Crystal record: BeAlGaTe4 (P1)

BeAlGaTe4 was modelled from BeAl2Te4 (I-4; itself a constructed crystal) by making a 2 + 2 superlattice of Al and Ga (110) planes.

The geometry is from HSE06 (VASP, 450 eV cutoff). Values from r2SCAN (VASP) and the machine-learned potential PET-OMat-S+D3(BJ) follow a separate relaxation.

Computing times, on virtual CPUs of a shared Intel Xeon server
Method | k-points | One run
HSE06 (VASP) | 2×2×2 | 7.6 min on 8 CPUs
r2SCAN (VASP) | 4×4×3 | 3.8 min on 4 CPUs
PET-OMat-S+D3(BJ) | n/a | under 1 s on 1 CPU
One run is the wall time to compute the 14-atom cell from scratch, at fixed geometry with those k-points, plus any analysis of its bands, orbitals and charges, which differs between methods. Semilocal runs correct the energies, forces and stresses of HSE06 (VASP) for a coarse k-mesh, and a single run's time leaves them out.

Spin-orbit coupling is left out of the properties listed below, though the crystal holds Te. The HSE06 k-mesh is coarse, which can put its gap about 0.05 eV off.

The crystal is triclinic (P1). Its primitive cell in extended XYZ format, in Å:
14
Lattice="2.425 -6.7713 -0.0001 -7.1913 0.0093 -0.0004 -0.0004 -0.0003 -8.2762" pbc="T T T"
Be -7.187 0.007 -8.271
Be -2.388 -3.38 -4.143
Ga -2.383 -3.385 -8.276
Ga -3.598 -0.001 -6.213
Al 2.423 -6.768 -4.138
Al -5.978 -3.371 -2.066
Te 0.095 -2.465 -8.149
Te -2.299 -5.843 -4.019
Te -3.686 -2.632 -6.101
Te 1.146 -6.003 -1.962
Te -0.036 -2.63 -4.251
Te -2.413 -6.027 -0.136
Te 1.279 -5.814 -6.311
Te -3.534 -2.416 -2.179

Property | HSE06 | r2SCAN | PET-OMat-S+D3(BJ)
Band gap (eV) | 1.76 | 1.36 | n/a
Formation energy (eV/atom) | −0.496 | −0.475 | −0.331
Volume per atom (Å³) | 28.77 | 29.07 | 27.89
Bulk modulus (GPa) | n/a | n/a | 39
Harmonic-mean electron mass (m_e) | n/a | 0.325 | n/a

In HSE06 the gap is indirect; the valence edge is mainly Te p; the conduction edge is mainly Ga s and Te p. The hybrid DD-PBE0 in the program VASP has no result, as it needs a permittivity, and no sound one was reached.

At 0 K, PET-OMat-S+D3(BJ) finds no imaginary vibration at the zone centre.